Relaxed surfaces of Hf2Mo2C3 (C2/m)

Miller indices refer to the conventional cell with roughly a = 10.8 Å, b = 3.2 Å, c = 5.4 Å, beta = 106.0°. A slab's termination, or an adsorbate's site, needn't be the most stable one. Unless it was free, the lattice is the bulk crystal's, which may come from another functional.

A (31-1) slab (12 C, 8 Hf and 8 Mo atoms), relaxed in RPBE:
28
Lattice="6.3484 0 0 2.6425 6.2141 0 0 0 22.3304" pbc="T T F"
C 0.037 0.005 7.597
C 2.882 3.062 7.64
C 6.105 3.133 7.608
Hf 4.579 1.469 7.754
Mo 1.232 1.713 7.754
Hf 4.441 4.698 7.763
Mo 7.751 4.533 7.952
Mo 6.023 3.168 9.821
Hf 0.214 0.057 10.034
C 4.728 1.511 9.985
C 4.465 4.622 9.989
C 7.647 4.608 10.023
Hf 2.92 2.966 10.055
Mo 6.065 6.075 10.194
Mo 4.425 4.679 12.137
Hf 4.927 1.573 12.275
C 3.119 3.028 12.346
Hf 7.633 4.483 12.296
C 2.842 6.146 12.307
C 6.025 6.132 12.342
Mo 1.824 1.372 12.509
Mo 0.096 0.006 14.379
Mo 6.615 2.827 14.576
Hf 3.267 3.071 14.576
Hf 6.049 6.056 14.567
C 1.742 1.407 14.722
C 4.965 1.478 14.69
C 7.81 4.535 14.733
